Relaxed structures from a DFT study of B on Si's site next to interstitial H in Si (Fd-3m)

They can include metastable forms and reference structures, such as a clean host or a free molecule. Learned potentials proposed many of the starting structures, and made any amorphous part.

A periodic cell (BHSi255), relaxed in HSE06:
257
Lattice="-10.8781 10.8781 10.8781 10.8781 -10.8781 10.8781 10.8781 10.8781 -10.8781" pbc="T T T"
Si 10.881 8.163 -8.16
Si 8.158 10.88 -8.16
Si 9.524 6.805 -6.797
Si 10.881 5.44 -5.441
Si 5.44 5.451 -5.437
Si 8.158 8.163 -5.441
Si 5.441 10.879 -5.437
Si 4.09 4.099 -4.059
Si 9.524 4.082 -4.076
Si 14.957 4.084 -4.075
Si 6.801 6.805 -4.076
Si 12.239 6.798 -4.081
Si 9.517 9.52 -4.08
Si 6.802 12.238 -4.075
Si 4.079 14.959 -4.08
Si 5.44 2.722 -2.708
Si 10.881 2.718 -2.719
Si 16.318 2.721 -2.719
Si 2.714 5.45 -2.708
Si 8.158 5.439 -2.72
Si 13.598 5.446 -2.713
Si 5.436 8.163 -2.719
Si 10.874 8.155 -2.726
Si 2.717 10.88 -2.719
Si 8.164 10.879 -2.713
Si 5.439 13.599 -2.719
Si 4.077 1.358 -1.356
Si 9.524 1.361 -1.353
Si 14.958 1.36 -1.36
Si 6.801 4.082 -1.353
Si 12.239 4.078 -1.36
Si 4.08 6.805 -1.353
Si 9.516 6.797 -1.361
Si 6.797 9.52 -1.36
Si 12.228 9.509 -1.363
Si 4.079 12.239 -1.36
Si 5.439 -0.003 0.002
Si 10.881 -0.002 0.004
Si 2.716 2.72 0.002
Si 8.158 2.718 0.004
Si 13.599 2.72 0.001
Si 5.436 5.44 0.004
Si 10.874 5.433 -0.004
Si 2.717 8.163 0.004
Si 8.151 8.155 -0.003
Si 5.438 10.88 0.001
Si 2.718 13.604 -0.007
Si 9.517 -1.361 1.36
Si 20.395 -1.36 1.358
Si 1.355 1.362 1.361
Si 6.797 1.358 1.362
Si 12.24 1.36 1.362
Si 17.676 1.361 1.358
Si 4.077 4.079 1.362
Si 9.517 4.078 1.362
Si 14.955 4.082 1.361
Si 1.357 6.798 1.36
Si 6.797 6.798 1.362
Si 12.228 6.795 1.351
Si 4.079 9.521 1.362
Si 9.514 9.509 1.351
Si 1.36 12.24 1.356
Si 6.801 12.237 1.361
Si 4.08 14.957 1.358
Si 1.359 17.676 1.358
Si 10.877 -2.721 2.72
Si 16.317 -2.718 2.717
Si 2.721 0.002 2.719
Si 8.158 -0.001 2.721
Si 13.599 0 2.722
Si -0.008 2.726 2.719
Si 5.44 2.722 2.721
Si 10.878 2.72 2.722
Si 16.316 2.721 2.719
Si 2.717 5.439 2.721
Si 8.164 5.446 2.721
Si 13.594 5.445 2.717
Si -0.003 8.158 2.72
Si 5.438 8.16 2.722
Si 10.889 8.17 2.711
Si -2.72 10.879 2.72
Si 2.718 10.88 2.722
Si 8.163 10.875 2.717
Si 0.001 13.598 2.717
Si 5.44 13.597 2.719
Si -2.71 16.328 2.715
Si 2.72 16.317 2.718
Si 4.08 -4.08 4.079
Si 9.517 -4.082 4.08
Si 14.955 -4.075 4.078
Si 1.362 -1.357 4.08
Si 6.798 -1.361 4.08
Si 12.233 -1.359 4.081
Si 17.675 -1.358 4.078
Si -1.361 1.361 4.079
Si 4.08 1.361 4.08
Si 9.517 1.36 4.081
Si 14.958 1.361 4.081
Si -4.081 4.081 4.08
Si 1.357 4.079 4.08
Si 6.802 4.083 4.08
Si 12.238 4.082 4.078
Si -1.363 6.798 4.08
Si 4.079 6.798 4.081
Si 9.529 6.81 4.075
Si 1.36 9.514 4.081
Si 6.801 9.52 4.078
Si -1.357 12.236 4.078
Si 4.079 12.24 4.081
Si -4.06 14.977 4.092
Si 1.361 14.957 4.078
Si 5.44 -5.438 5.44
Si 2.721 -2.718 5.439
Si 8.156 -2.721 5.441
Si 13.594 -2.718 5.439
Si 0 0.002 5.439
Si 5.438 -0.001 5.44
Si 10.87 -0.001 5.446
Si -2.72 2.721 5.44
Si 2.718 2.719 5.44
Si 8.159 2.721 5.44
Si 13.596 2.721 5.439
Si -0.003 5.437 5.441
Si 5.439 5.44 5.44
Si 10.88 5.446 5.436
Si 16.313 5.44 5.436
Si -2.725 8.157 5.436
Si 2.718 8.151 5.446
Si 8.164 8.161 5.436
Si 0.001 10.875 5.439
Si 5.44 10.877 5.439
Si -2.709 13.6 5.441
Si 2.72 13.6 5.441
Si 8.159 13.594 5.436
Si -5.401 10.852 5.478
Si 6.795 -4.077 6.803
Si 12.233 -4.08 6.797
Si 4.077 -1.358 6.802
Si 9.505 -1.358 6.81
Si 14.955 -1.358 6.798
Si 1.36 1.358 6.802
Si 6.797 1.36 6.801
Si 12.235 1.361 6.799
Si -1.358 4.077 6.803
Si 4.079 4.078 6.801
Si 9.52 4.084 6.796
Si -4.081 6.795 6.797
Si 1.36 6.786 6.81
Si 6.802 6.801 6.796
Si 12.244 6.83 6.767
Si -1.361 9.515 6.797
Si 4.08 9.517 6.798
Si 9.549 9.525 6.767
Si -4.06 12.25 6.819
Si 1.361 12.236 6.798
Si 6.8 12.238 6.798
Si 13.595 5.457 8.139
Si 10.881 8.162 8.148
Si 8.176 10.876 8.139
Si 8.156 -5.438 8.159
Si 5.435 -2.717 8.165
Si 10.872 -2.72 8.16
Si 2.716 -0.003 8.164
Si 8.138 -0.002 8.177
Si 0.002 2.716 8.165
Si 5.435 2.716 8.16
Si 10.876 2.722 8.157
Si -2.72 5.438 8.159
Si 2.717 5.419 8.177
Si 8.158 5.439 8.157
Si -5.443 8.157 8.154
Si -0.001 8.154 8.16
Si 5.44 8.157 8.157
Si -8.159 10.879 8.159
Si -2.709 10.873 8.17
Si 2.72 10.877 8.159
Si 9.517 -9.518 9.516
Si 6.795 -6.794 9.521
Si 12.233 -6.801 9.518
Si 4.074 -4.067 9.53
Si 9.511 -4.076 9.521
Si 6.766 -1.353 9.55
Si 12.235 -1.36 9.518
Si -1.349 1.355 9.53
Si 4.078 1.359 9.523
Si 9.515 1.36 9.517
Si 1.366 4.047 9.55
Si -4.076 4.077 9.521
Si 6.797 4.078 9.515
Si 12.238 4.09 9.506
Si -6.799 6.798 9.516
Si -1.358 6.792 9.521
Si 4.079 6.796 9.517
Si 9.52 6.802 9.512
Si -4.082 9.515 9.518
Si 1.359 9.517 9.518
Si 6.809 9.52 9.506
Si 12.236 9.517 9.517
Si 10.877 -10.877 10.876
Si 8.156 -8.156 10.876
Si 5.435 -5.432 10.881
Si 10.872 -5.438 10.878
Si 2.71 -2.707 10.89
Si 8.147 -2.716 10.881
Si 0.011 -0.008 10.89
Si 5.374 -0.016 10.923
Si 10.875 0.001 10.877
Si -2.713 2.716 10.881
Si 2.703 2.655 10.924
Si 8.153 2.717 10.876
Si -5.438 5.437 10.876
Si 0.002 5.428 10.881
Si 5.435 5.434 10.876
Si 10.877 5.44 10.873
Si -8.159 8.158 10.876
Si -2.719 8.154 10.878
Si 2.719 8.157 10.878
Si 8.159 8.158 10.873
Si 5.445 10.877 10.871
Si 9.505 -6.788 12.239
Si 6.766 -4.048 12.245
Si 9.516 -1.361 12.237
Si 6.794 1.343 12.229
Si -1.329 4.047 12.245
Si 4.062 4.075 12.229
Si 9.517 4.077 12.234
Si -4.069 6.786 12.239
Si 1.358 6.797 12.237
Si 6.796 6.798 12.234
Si -6.798 9.514 12.239
Si 4.08 9.519 12.234
Si 3.916 -1.271 12.327
Si 1.448 1.198 12.327
B 2.533 -0.185 13.413
Si 8.138 -5.421 13.596
Si 5.374 -2.674 13.582
Si 0.045 2.655 13.582
Si 5.477 2.759 13.571
Si -2.702 5.419 13.596
Si 2.719 5.439 13.598
Si -5.433 8.151 13.597
H 3.304 0.585 14.181
Si 1.447 -1.271 14.795
Si 6.794 -1.369 14.941
Si 1.35 4.075 14.941
Si 4.077 -4.074 14.957
Si -1.355 1.359 14.957
Si -4.078 4.078 14.958
Si 4.231 1.512 15.109
Si 2.703 -2.674 16.253
Si 0.045 -0.016 16.253
Si -0.002 5.434 16.314
Si 2.692 2.758 16.356
Si 4.062 -1.369 17.672
Si 1.35 1.343 17.672
Si -1.364 4.078 17.676
Si -0.002 2.717 19.032

A periodic cell (BHSi255), relaxed in DD-r2SCAN (8.5% exact exchange):
257
Lattice="-10.8755 10.8755 10.8755 10.8755 -10.8755 10.8755 10.8755 10.8755 -10.8755" pbc="T T T"
Si 10.878 8.16 -8.158
Si 9.521 6.803 -6.796
Si 5.439 5.449 -5.436
Si 10.879 5.438 -5.44
Si 8.156 8.16 -5.44
Si 5.439 10.876 -5.436
Si 4.089 4.098 -4.059
Si 9.522 4.081 -4.075
Si 14.953 4.082 -4.074
Si 6.799 6.803 -4.075
Si 12.236 6.796 -4.08
Si 9.515 9.518 -4.08
Si 6.8 12.235 -4.074
Si 4.078 14.955 -4.079
Si 5.439 2.721 -2.708
Si 10.879 2.717 -2.718
Si 16.314 2.72 -2.718
Si 2.713 5.448 -2.708
Si 8.156 5.437 -2.719
Si 13.594 5.444 -2.712
Si 5.435 8.16 -2.718
Si 10.871 8.153 -2.725
Si 8.162 10.876 -2.712
Si 5.438 13.595 -2.718
Si 4.076 1.358 -1.356
Si 9.521 1.361 -1.353
Si 14.954 1.359 -1.36
Si 6.799 4.081 -1.353
Si 12.236 4.077 -1.36
Si 4.079 6.803 -1.353
Si 9.514 6.795 -1.361
Si 6.795 9.518 -1.36
Si 12.225 9.507 -1.363
Si 4.077 12.236 -1.36
Si 5.437 -0.003 0.001
Si 10.878 -0.002 0.004
Si 2.715 2.719 0.001
Si 8.156 2.717 0.004
Si 13.596 2.718 0.001
Si 5.435 5.438 0.004
Si 10.871 5.431 -0.004
Si 2.716 8.16 0.004
Si 8.149 8.153 -0.004
Si 5.437 10.877 0.001
Si 2.717 13.601 -0.007
Si 9.514 -1.361 1.359
Si 20.39 -1.36 1.358
Si 1.354 1.361 1.36
Si 6.795 1.357 1.361
Si 12.236 1.36 1.362
Si 17.671 1.36 1.358
Si 4.076 4.077 1.361
Si 9.515 4.077 1.361
Si 14.952 4.081 1.361
Si 1.357 6.796 1.359
Si 6.795 6.796 1.361
Si 12.225 6.793 1.35
Si 4.078 9.518 1.362
Si 9.511 9.507 1.35
Si 1.36 12.236 1.355
Si 6.799 12.233 1.361
Si 4.078 14.953 1.358
Si 1.358 17.671 1.358
Si 10.874 -2.721 2.719
Si 16.313 -2.718 2.716
Si 2.72 0.001 2.718
Si 8.156 -0.002 2.72
Si 13.595 -0.001 2.721
Si 19.031 0.001 2.717
Si -0.008 2.725 2.718
Si 5.439 2.721 2.72
Si 10.875 2.718 2.721
Si 16.312 2.72 2.718
Si 2.716 5.437 2.72
Si 8.162 5.444 2.72
Si 13.591 5.443 2.716
Si -0.003 8.156 2.719
Si 5.437 8.157 2.721
Si 10.886 8.168 2.71
Si -2.719 10.876 2.719
Si 2.718 10.877 2.721
Si 8.161 10.872 2.716
Si 0.001 13.594 2.716
Si 5.438 13.594 2.718
Si -2.709 16.324 2.714
Si 2.719 16.313 2.717
Si 4.079 -4.079 4.078
Si 14.951 -4.075 4.077
Si 1.361 -1.357 4.079
Si 6.796 -1.361 4.079
Si 12.23 -1.359 4.08
Si 17.671 -1.358 4.076
Si -1.361 1.36 4.078
Si 4.079 1.361 4.079
Si 9.514 1.359 4.079
Si 14.954 1.36 4.08
Si -4.08 4.08 4.079
Si 1.357 4.078 4.079
Si 6.8 4.082 4.079
Si 12.235 4.081 4.077
Si -1.363 6.796 4.078
Si 4.077 6.796 4.079
Si 9.526 6.808 4.074
Si 1.359 9.511 4.08
Si 6.799 9.517 4.077
Si -1.357 12.233 4.077
Si 4.078 12.236 4.08
Si -4.06 14.973 4.09
Si 1.36 14.953 4.076
Si 5.438 -5.437 5.439
Si 2.72 -2.718 5.438
Si 8.154 -2.721 5.44
Si 13.591 -2.718 5.438
Si 0 0.002 5.438
Si 5.436 -0.001 5.439
Si 10.868 -0.001 5.444
Si -2.719 2.72 5.439
Si 2.717 2.718 5.439
Si 8.156 2.72 5.439
Si 13.593 2.72 5.437
Si -0.003 5.436 5.44
Si 5.438 5.438 5.439
Si 10.877 5.444 5.435
Si 16.309 5.439 5.434
Si 2.717 8.149 5.444
Si -2.725 8.155 5.435
Si 8.162 8.159 5.435
Si 0 10.872 5.438
Si 5.438 10.874 5.437
Si -2.708 13.596 5.44
Si 2.719 13.596 5.44
Si 8.157 13.591 5.435
Si -5.401 10.85 5.475
Si 6.794 -4.076 6.802
Si 12.23 -4.079 6.795
Si 4.076 -1.358 6.8
Si 9.503 -1.358 6.808
Si 14.951 -1.358 6.796
Si 1.36 1.358 6.8
Si 6.795 1.36 6.799
Si 12.232 1.36 6.797
Si -1.358 4.075 6.802
Si 4.078 4.077 6.799
Si 9.518 4.082 6.794
Si -4.081 6.794 6.796
Si 1.36 6.785 6.808
Si 6.801 6.799 6.794
Si 12.241 6.828 6.766
Si -1.361 9.512 6.795
Si 4.078 9.514 6.797
Si 9.546 9.523 6.766
Si -4.06 12.247 6.817
Si 1.36 12.233 6.796
Si 6.798 12.235 6.796
Si 13.592 5.455 8.137
Si 10.878 8.16 8.146
Si 8.173 10.873 8.137
Si 8.154 -5.438 8.157
Si 5.434 -2.717 8.163
Si 10.87 -2.72 8.158
Si 2.715 -0.003 8.162
Si 8.136 -0.002 8.174
Si 13.592 0.001 8.157
Si 0.002 2.715 8.163
Si 5.434 2.715 8.158
Si 10.873 2.721 8.155
Si -2.719 5.436 8.157
Si 2.716 5.418 8.174
Si 8.156 5.438 8.155
Si -5.442 8.155 8.151
Si -0.001 8.151 8.158
Si 5.439 8.154 8.155
Si -8.157 10.876 8.157
Si -2.709 10.87 8.167
Si 2.719 10.874 8.157
Si 6.794 -6.793 9.519
Si 12.23 -6.799 9.516
Si 4.073 -4.067 9.527
Si 9.508 -4.076 9.519
Si 6.765 -1.353 9.547
Si 12.232 -1.36 9.515
Si -1.349 1.355 9.527
Si 4.076 1.358 9.521
Si 9.513 1.359 9.515
Si 1.365 4.046 9.547
Si -4.075 4.075 9.519
Si 6.795 4.077 9.513
Si 12.235 4.089 9.504
Si -6.798 6.796 9.514
Si -1.358 6.79 9.519
Si 4.078 6.794 9.515
Si 9.518 6.8 9.509
Si -4.081 9.512 9.516
Si 1.358 9.514 9.515
Si 6.807 9.517 9.504
Si 12.233 9.515 9.514
Si 10.874 -10.875 10.874
Si 8.154 -8.155 10.874
Si 5.434 -5.431 10.878
Si 10.87 -5.437 10.875
Si 2.709 -2.708 10.887
Si 8.145 -2.716 10.879
Si 0.01 -0.009 10.887
Si 5.374 -0.015 10.92
Si 10.873 0 10.875
Si -2.713 2.715 10.878
Si 2.703 2.655 10.92
Si 8.151 2.716 10.874
Si -5.436 5.436 10.874
Si 0.002 5.427 10.879
Si 5.434 5.432 10.874
Si 10.874 5.439 10.87
Si -8.157 8.156 10.874
Si -2.719 8.151 10.875
Si 2.718 8.155 10.875
Si 8.157 8.156 10.87
Si 5.443 10.874 10.868
Si 9.503 -6.787 12.236
Si 6.765 -4.048 12.242
Si 9.513 -1.361 12.234
Si 6.792 1.343 12.226
Si -1.329 4.046 12.242
Si 4.061 4.073 12.226
Si 9.515 4.076 12.231
Si -4.069 6.785 12.236
Si 1.358 6.795 12.234
Si 6.794 6.796 12.231
Si -6.796 9.511 12.236
Si 4.079 9.517 12.231
Si 3.917 -1.272 12.322
Si 1.446 1.199 12.322
B 2.53 -0.189 13.406
Si 8.136 -5.42 13.593
Si 5.374 -2.674 13.58
Si 0.044 2.655 13.58
Si 5.474 2.756 13.569
Si -2.702 5.418 13.593
Si 2.719 5.438 13.595
Si -5.432 8.149 13.593
H 3.301 0.583 14.178
Si 1.446 -1.272 14.794
Si 6.792 -1.368 14.938
Si 1.35 4.073 14.938
Si 4.076 -4.074 14.953
Si -1.355 1.358 14.953
Si -4.077 4.077 14.954
Si -1.361 6.794 14.954
Si 4.227 1.509 15.103
Si 2.703 -2.674 16.25
Si 0.044 -0.015 16.25
Si -0.003 5.432 16.31
Si 2.693 2.756 16.351
Si 4.061 -1.368 17.668
Si 1.35 1.343 17.668
Si -1.364 4.077 17.671
Si -0.003 2.716 19.027
Si -1.361 1.359 20.389

A periodic cell (BHSi255), relaxed in r2SCAN:
257
Lattice="-10.8885 10.8885 10.8885 10.8885 -10.8885 10.8885 10.8885 10.8885 -10.8885" pbc="T T T"
Si 10.891 8.17 -8.168
Si 9.533 6.811 -6.804
Si 10.892 5.444 -5.446
Si 5.446 5.456 -5.442
Si 8.166 8.17 -5.446
Si 5.445 10.889 -5.442
Si 4.095 4.103 -4.063
Si 9.533 4.086 -4.08
Si 14.971 4.087 -4.079
Si 6.807 6.812 -4.08
Si 12.25 6.804 -4.085
Si 9.526 9.529 -4.085
Si 6.808 12.25 -4.079
Si 4.083 14.973 -4.084
Si 5.446 2.724 -2.71
Si 10.892 2.72 -2.722
Si 16.333 2.723 -2.721
Si 8.165 5.444 -2.722
Si 2.716 5.455 -2.711
Si 13.611 5.45 -2.716
Si 5.441 8.17 -2.722
Si 10.884 8.162 -2.729
Si 8.172 10.889 -2.716
Si 5.444 13.612 -2.721
Si 4.081 1.359 -1.358
Si 9.533 1.362 -1.355
Si 14.972 1.361 -1.362
Si 6.807 4.086 -1.354
Si 12.251 4.081 -1.362
Si 4.084 6.811 -1.355
Si 9.525 6.803 -1.363
Si 6.803 9.529 -1.362
Si 12.24 9.518 -1.365
Si 4.082 12.25 -1.362
Si 5.444 -0.003 0.001
Si 10.891 -0.002 0.004
Si 2.718 2.722 0.001
Si 8.166 2.72 0.004
Si 13.612 2.722 0.001
Si 5.441 5.444 0.004
Si 10.884 5.437 -0.004
Si 2.719 8.17 0.004
Si 8.159 8.162 -0.004
Si 5.443 10.89 0.001
Si 2.72 13.617 -0.007
Si 9.526 -1.363 1.361
Si 20.414 -1.362 1.359
Si 1.356 1.362 1.362
Si 6.804 1.359 1.363
Si 12.251 1.361 1.363
Si 17.693 1.362 1.359
Si 4.08 4.082 1.363
Si 9.526 4.081 1.363
Si 14.97 4.086 1.362
Si 1.358 6.804 1.361
Si 6.803 6.804 1.363
Si 12.24 6.801 1.352
Si 4.083 9.53 1.363
Si 9.522 9.518 1.352
Si 6.807 12.248 1.362
Si 1.361 12.251 1.357
Si 4.083 14.971 1.359
Si 1.36 17.693 1.359
Si 10.887 -2.724 2.723
Si 16.332 -2.721 2.719
Si 2.723 0.001 2.722
Si 8.165 -0.002 2.724
Si 13.611 -0.001 2.724
Si 19.054 0.001 2.721
Si -0.008 2.728 2.721
Si 5.445 2.724 2.723
Si 10.889 2.722 2.724
Si 16.331 2.723 2.721
Si 2.72 5.444 2.724
Si 13.607 5.449 2.719
Si 8.172 5.45 2.723
Si -0.003 8.165 2.723
Si 5.443 8.167 2.724
Si 10.899 8.177 2.713
Si -2.723 10.889 2.723
Si 2.721 10.89 2.724
Si 8.171 10.885 2.719
Si 0 13.611 2.719
Si 5.445 13.61 2.721
Si -2.712 16.343 2.717
Si 2.723 16.332 2.721
Si 4.083 -4.084 4.083
Si 14.969 -4.08 4.082
Si 1.363 -1.359 4.084
Si 6.804 -1.363 4.084
Si 12.244 -1.36 4.085
Si 17.692 -1.36 4.081
Si -1.363 1.362 4.083
Si 4.084 1.362 4.084
Si 9.526 1.361 4.084
Si 14.972 1.362 4.085
Si -4.085 4.085 4.084
Si 1.358 4.083 4.084
Si 6.808 4.087 4.083
Si 12.25 4.086 4.082
Si -1.365 6.804 4.083
Si 4.082 6.804 4.084
Si 9.538 6.816 4.079
Si 1.361 9.523 4.085
Si 6.807 9.528 4.082
Si -1.358 12.248 4.082
Si 4.083 12.251 4.085
Si -4.064 14.991 4.096
Si 1.362 14.97 4.081
Si 5.445 -5.444 5.445
Si 2.723 -2.721 5.444
Si 8.164 -2.724 5.446
Si 13.607 -2.721 5.444
Si 0 0.002 5.444
Si 5.443 -0.001 5.445
Si -2.722 2.723 5.445
Si 2.721 2.721 5.445
Si 8.166 2.723 5.446
Si 13.609 2.723 5.444
Si -0.003 5.442 5.446
Si 5.444 5.445 5.446
Si 16.328 5.445 5.441
Si 10.89 5.451 5.441
Si -2.728 8.164 5.441
Si 8.172 8.169 5.441
Si 0 10.885 5.444
Si 5.445 10.887 5.444
Si -2.711 13.613 5.447
Si 2.722 13.612 5.446
Si 8.166 13.607 5.441
Si 10.881 -0.001 5.451
Si 2.72 8.159 5.451
Si -5.407 10.864 5.482
Si 6.802 -4.081 6.81
Si 12.245 -4.084 6.803
Si 4.081 -1.36 6.808
Si 9.514 -1.36 6.816
Si 14.969 -1.36 6.804
Si 1.361 1.36 6.808
Si 6.803 1.361 6.807
Si 12.247 1.362 6.805
Si -1.359 4.08 6.81
Si 4.083 4.082 6.807
Si 9.529 4.087 6.803
Si -4.086 6.802 6.804
Si 1.361 6.793 6.816
Si 6.809 6.808 6.803
Si 12.256 6.836 6.774
Si -1.363 9.523 6.803
Si 4.083 9.525 6.805
Si 9.558 9.534 6.774
Si 1.362 12.247 6.804
Si 6.806 12.25 6.804
Si -4.064 12.262 6.825
Si 13.608 5.462 8.146
Si 8.183 10.886 8.146
Si 8.164 -5.444 8.167
Si 5.44 -2.72 8.173
Si 10.882 -2.723 8.167
Si 2.718 -0.003 8.172
Si 8.146 -0.002 8.184
Si 13.608 0.001 8.166
Si 0.002 2.719 8.173
Si 5.44 2.719 8.167
Si 10.886 2.724 8.165
Si -2.723 5.442 8.167
Si 2.719 5.424 8.184
Si 8.166 5.444 8.165
Si -5.448 8.164 8.161
Si -0.001 8.161 8.167
Si 5.446 8.164 8.165
Si 10.891 8.169 8.156
Si -8.167 10.889 8.167
Si -2.712 10.883 8.177
Si 2.723 10.887 8.166
Si 6.802 -6.801 9.53
Si 12.245 -6.808 9.527
Si 4.078 -4.072 9.539
Si 9.52 -4.081 9.53
Si 12.247 -1.362 9.526
Si -1.351 1.356 9.539
Si 4.081 1.36 9.533
Si 9.524 1.361 9.527
Si -4.08 4.08 9.53
Si 6.803 4.081 9.524
Si 12.25 4.093 9.515
Si -6.806 6.804 9.525
Si -1.359 6.798 9.53
Si 4.082 6.802 9.527
Si 9.529 6.808 9.52
Si -4.086 9.523 9.527
Si 1.36 9.525 9.526
Si 6.815 9.528 9.515
Si 12.248 9.526 9.526
Si 6.773 -1.354 9.559
Si 1.367 4.051 9.559
Si 10.887 -10.888 10.887
Si 8.164 -8.164 10.887
Si 5.44 -5.438 10.891
Si 10.882 -5.443 10.888
Si 2.712 -2.711 10.9
Si 8.155 -2.719 10.892
Si 0.01 -0.009 10.9
Si 5.38 -0.015 10.934
Si 10.886 0 10.888
Si -2.716 2.719 10.891
Si 2.706 2.658 10.934
Si 8.16 2.719 10.887
Si -5.443 5.442 10.887
Si 0.002 5.433 10.892
Si 5.44 5.439 10.887
Si 10.887 5.445 10.883
Si -8.167 8.165 10.887
Si -2.722 8.161 10.888
Si 2.722 8.164 10.888
Si 8.167 8.166 10.883
Si 5.45 10.887 10.881
Si 9.525 -1.362 12.249
Si 6.799 1.345 12.241
Si 4.066 4.078 12.241
Si 9.526 4.081 12.246
Si 1.359 6.803 12.249
Si 6.802 6.804 12.246
Si 4.084 9.528 12.245
Si 9.514 -6.795 12.251
Si 6.773 -4.052 12.257
Si 3.921 -1.274 12.337
Si 1.448 1.199 12.337
Si -1.331 4.051 12.257
Si -4.074 6.793 12.251
Si -6.805 9.523 12.25
B 2.532 -0.19 13.421
Si 8.146 -5.427 13.609
Si 5.38 -2.677 13.596
Si 0.044 2.658 13.596
Si 5.481 2.76 13.586
Si -2.705 5.424 13.609
Si 2.722 5.444 13.611
Si -5.439 8.159 13.61
H 3.305 0.583 14.193
Si 1.448 -1.274 14.81
Si 4.081 -4.078 14.971
Si 6.799 -1.37 14.956
Si -1.357 1.36 14.971
Si -4.082 4.082 14.972
Si 1.352 4.078 14.956
Si -1.363 6.802 14.972
Si 4.234 1.512 15.123
Si 2.706 -2.677 16.269
Si 0.044 -0.015 16.269
Si -0.003 5.439 16.33
Si 2.697 2.76 16.371
Si 4.066 -1.37 17.689
Si 1.352 1.345 17.689
Si -1.365 4.081 17.692
Si -0.003 2.719 19.05
Si -1.363 1.361 20.413
